Relaxed structures: F-43m InP(110) on P63/mmc BaAgP(10-10)

5 cells of InP(110) on 3 of BaAgP(10-10), with [1-11] along [1-21-3]; the film is strained by +1.3% and −3.9% in the plane and +0.5% along its normal. The learned potential PET-MAD placed the film on the substrate, for up to three pairs of terminations. DFT then relaxed up to 6 Å on each side of the interface, with the rest of the substrate held and the rest of the film rigid, and the same atoms of each slab alone.

The interface (36 Ag, 36 Ba, 55 In and 91 P atoms), relaxed in r2SCAN+rVV10:
218
Lattice="4.4837 8.8647 0 -8.9675 8.8647 0 0 0 60.48" pbc="T T F"
Ag -6.724 6.647 6.992
Ag -2.241 6.646 6.992
Ag 2.243 6.646 6.992
P -4.482 6.646 7.957
P 0.002 6.646 7.957
P -4.482 15.51 7.957
Ba -2.243 4.402 9.274
Ba -6.721 8.897 9.272
Ba -2.237 8.897 9.272
Ba 2.246 8.897 9.272
Ba -6.726 13.267 9.274
Ba -2.243 13.267 9.274
P 0 2.22 10.497
Ag -4.485 6.648 10.531
Ag -0.002 6.648 10.531
P -4.483 11.084 10.497
P 0 11.084 10.497
Ag -4.485 15.512 10.531
Ag -2.237 2.215 11.848
P -6.727 6.653 11.8
P -2.243 6.653 11.8
P 2.24 6.653 11.8
Ag -6.721 11.08 11.848
Ag -2.237 11.08 11.848
Ba 0 0 13.127
Ba -4.484 4.432 13.127
Ba 0 4.432 13.127
Ba -4.484 8.865 13.127
Ba 0 8.865 13.127
Ba -4.484 13.297 13.127
P -2.242 2.216 14.421
Ag -6.726 6.649 14.421
Ag -2.242 6.649 14.421
Ag 2.242 6.648 14.421
P -6.726 11.081 14.421
P -2.242 11.081 14.421
Ag 0 2.216 15.715
P -4.484 6.648 15.715
P 0 6.649 15.715
Ag -4.484 11.081 15.715
Ag 0 11.081 15.715
P -4.484 15.513 15.715
Ba -2.242 4.432 17.01
Ba 2.242 4.432 17.01
Ba -6.726 8.865 17.01
Ba -2.242 8.865 17.01
Ba 2.242 8.865 17.01
Ba -2.242 13.297 17.01
P 0 2.216 18.304
Ag -4.484 6.648 18.304
Ag 0 6.649 18.304
P -4.484 11.081 18.304
P 0 11.081 18.304
Ag -4.484 15.513 18.304
Ag -2.242 2.216 19.598
P -6.726 6.648 19.598
P -2.242 6.649 19.598
P 2.242 6.648 19.598
Ag -6.726 11.081 19.598
Ag -2.242 11.081 19.598
Ba 0 0 20.893
Ba -4.484 4.432 20.893
Ba 0 4.432 20.893
Ba -4.484 8.865 20.893
Ba 0 8.865 20.893
Ba -4.484 13.297 20.893
P -2.242 2.216 22.187
Ag -6.726 6.649 22.187
Ag -2.242 6.649 22.187
Ag 2.242 6.648 22.187
P -6.726 11.081 22.187
P -2.242 11.081 22.187
Ag 0 2.216 23.481
P -4.484 6.648 23.481
P 0 6.649 23.481
Ag -4.484 11.081 23.481
Ag 0 11.081 23.481
P -4.484 15.513 23.481
Ba -2.242 4.432 24.776
Ba 2.242 4.432 24.776
Ba -6.726 8.865 24.776
Ba -2.242 8.865 24.776
Ba 2.242 8.865 24.776
Ba -2.242 13.297 24.776
Ag -4.479 6.636 26.046
Ag -0.017 6.599 26.009
Ag -4.464 15.564 26.038
P -4.544 11.042 26.071
P 0.013 11.087 26.123
P 0.001 2.27 26.153
Ag -2.325 11.15 27.2
P 2.24 6.663 27.3
P -2.277 6.579 27.372
P -6.678 6.678 27.355
Ag 2.297 10.982 27.399
Ag -6.706 11.131 27.388
Ba -0.097 8.737 28.454
Ba -4.443 8.711 28.736
Ba -0.003 13.281 28.676
Ba -4.447 13.731 28.745
Ba 0.098 4.81 28.845
Ba -8.851 8.817 28.79
P -2.379 11.311 29.64
P -7.059 11.348 29.947
P 2.099 10.226 30.036
Ag -4.701 11.317 30.536
Ag -0.134 10.798 30.787
Ag -0.467 2.566 31.046
P 1.658 6.292 31.925
P -3.734 16.687 31.965
In 2.755 8.611 32.11
P -1.8 4.571 32.159
In -6.947 10.015 32.264
P -4.454 9.388 32.358
In -3.36 11.669 32.825
P -0.909 11.684 32.838
In -0.596 6.643 32.866
In -4.09 4.864 33.078
In 2.238 5.053 34.18
In -3.194 15.703 34.246
P 1.273 2.691 34.269
In -1.206 3.188 34.36
P 2.232 9.755 34.394
P -4.257 13.409 34.42
P -5.176 6.383 34.668
P -1.476 8.104 34.656
In -3.969 8.565 34.651
In -0.185 10.263 34.732
P -1.919 4.456 36.502
P 1.699 6.225 36.47
In -7.16 10.37 36.494
In -3.562 12.167 36.546
P -3.686 16.905 36.496
In -4.404 4.965 36.642
In 2.804 8.515 36.559
P -4.668 9.915 36.641
In -0.767 6.701 36.653
P -1.087 11.618 36.658
P 1.202 2.745 38.66
In -1.274 3.234 38.661
In 2.313 5.007 38.661
P -5.075 6.291 38.66
P -1.488 8.064 38.66
In -3.964 8.553 38.661
P 2.099 9.837 38.66
In -0.377 10.326 38.661
P -4.178 13.383 38.66
In -3.068 15.645 38.661
P -1.936 4.518 40.751
In -4.413 5.007 40.752
P 1.651 6.291 40.751
In -0.826 6.78 40.752
In 2.761 8.553 40.752
P -4.627 9.837 40.751
In -7.103 10.326 40.752
P -1.04 11.61 40.751
In -3.516 12.099 40.752
P -3.73 16.929 40.751
P 1.202 2.745 42.842
In -1.274 3.234 42.843
In 2.313 5.007 42.843
P -5.075 6.291 42.842
P -1.488 8.064 42.842
In -3.964 8.553 42.843
P 2.099 9.837 42.842
In -0.377 10.326 42.843
P -4.178 13.383 42.842
In -3.068 15.645 42.843
P -1.936 4.518 44.933
In -4.413 5.007 44.933
P 1.651 6.291 44.933
In -0.826 6.78 44.933
In 2.761 8.553 44.933
P -4.627 9.837 44.933
In -7.103 10.326 44.933
P -1.04 11.61 44.933
In -3.516 12.099 44.933
P -3.73 16.929 44.933
P 1.202 2.745 47.024
In -1.274 3.234 47.024
In 2.313 5.007 47.024
P -5.075 6.291 47.024
P -1.488 8.064 47.024
In -3.964 8.553 47.024
P 2.099 9.837 47.024
In -0.377 10.326 47.024
P -4.178 13.383 47.024
In -3.068 15.645 47.024
P -1.921 4.492 49.138
In -4.402 4.989 49.077
P 1.666 6.265 49.138
In -0.815 6.762 49.077
In 2.772 8.535 49.077
P -4.611 9.811 49.138
In -7.093 10.308 49.077
P -1.024 11.584 49.138
In -3.506 12.081 49.077
P -3.715 16.903 49.138
P 1.207 2.744 51.174
P -5.07 6.29 51.174
P -1.483 8.063 51.174
P 2.104 9.836 51.174
P -4.174 13.382 51.174
In -1.271 3.231 51.29
In 2.316 5.004 51.29
In -3.961 8.549 51.29
In -0.374 10.322 51.29
In -3.064 15.641 51.29
In -4.22 4.632 52.835
In -0.633 6.405 52.835
In 2.954 8.178 52.835
In -6.91 9.951 52.835
In -3.323 11.724 52.835
P -1.853 4.362 53.526
P 1.734 6.135 53.526
P -4.543 9.681 53.526
P -0.956 11.454 53.526
P -3.647 16.773 53.526

The strained slab of F-43m InP(110) alone (55 In and 55 P atoms), relaxed in r2SCAN+rVV10:
110
Lattice="4.4837 8.8647 0 -8.9675 8.8647 0 0 0 34.56" pbc="T T F"
P -1.878 4.363 6.584
P 1.709 6.136 6.584
P -4.568 9.681 6.584
P -0.981 11.455 6.584
P -3.671 16.773 6.584
In -4.247 4.641 7.277
In -0.66 6.413 7.277
In 2.927 8.186 7.277
In -6.937 9.959 7.277
In -3.351 11.732 7.277
In -1.304 3.247 8.818
In 2.283 5.02 8.818
In -3.995 8.566 8.818
In -0.408 10.339 8.818
In -3.098 15.658 8.818
P 1.175 2.756 8.946
P -5.102 6.302 8.946
P -1.515 8.075 8.946
P 2.072 9.848 8.946
P -4.206 13.394 8.946
P -1.949 4.5 10.979
In -4.43 4.998 11.039
P 1.638 6.273 10.979
In -0.843 6.771 11.039
In 2.744 8.544 11.039
P -4.639 9.819 10.979
In -7.12 10.317 11.039
P -1.052 11.592 10.979
In -3.533 12.09 11.039
P -3.742 16.911 10.979
P 1.174 2.756 13.098
In -1.302 3.245 13.099
In 2.285 5.018 13.099
P -5.103 6.301 13.098
P -1.516 8.075 13.098
In -3.993 8.564 13.099
P 2.071 9.847 13.098
In -0.406 10.336 13.099
P -4.207 13.393 13.098
In -3.096 15.655 13.099
P -1.965 4.529 15.189
In -4.441 5.018 15.19
P 1.622 6.301 15.189
In -0.854 6.791 15.19
In 2.733 8.564 15.19
P -4.655 9.847 15.189
In -7.131 10.336 15.19
P -1.068 11.62 15.189
In -3.544 12.109 15.19
P -3.758 16.939 15.189
P 1.174 2.756 17.28
In -1.302 3.245 17.281
In 2.285 5.018 17.281
P -5.103 6.301 17.28
P -1.516 8.075 17.28
In -3.993 8.564 17.281
P 2.071 9.847 17.28
In -0.406 10.336 17.281
P -4.207 13.393 17.28
In -3.096 15.655 17.281
P -1.965 4.529 19.371
In -4.441 5.018 19.372
P 1.622 6.301 19.371
In -0.854 6.791 19.372
In 2.733 8.564 19.372
P -4.655 9.847 19.371
In -7.131 10.336 19.372
P -1.068 11.62 19.371
In -3.544 12.109 19.372
P -3.758 16.939 19.371
P 1.174 2.756 21.462
In -1.302 3.245 21.462
In 2.285 5.018 21.462
P -5.103 6.301 21.462
P -1.516 8.075 21.462
In -3.993 8.564 21.462
P 2.071 9.847 21.462
In -0.406 10.336 21.462
P -4.207 13.393 21.462
In -3.096 15.655 21.462
In -4.431 4.999 23.515
In -0.844 6.772 23.515
In 2.743 8.545 23.515
In -7.121 10.318 23.515
In -3.534 12.091 23.515
P -1.949 4.503 23.576
P 1.638 6.275 23.576
P -4.64 9.821 23.576
P -1.053 11.594 23.576
P -3.743 16.913 23.576
P 1.179 2.755 25.612
P -5.099 6.3 25.612
P -1.512 8.073 25.612
P 2.075 9.846 25.612
P -4.202 13.392 25.612
In -1.299 3.241 25.728
In 2.288 5.014 25.728
In -3.989 8.56 25.728
In -0.402 10.333 25.728
In -3.093 15.651 25.728
In -4.248 4.643 27.273
In -0.661 6.415 27.273
In 2.926 8.188 27.273
In -6.938 9.961 27.273
In -3.351 11.734 27.273
P -1.881 4.372 27.964
P 1.705 6.145 27.964
P -4.572 9.691 27.964
P -0.985 11.464 27.964
P -3.675 16.783 27.964
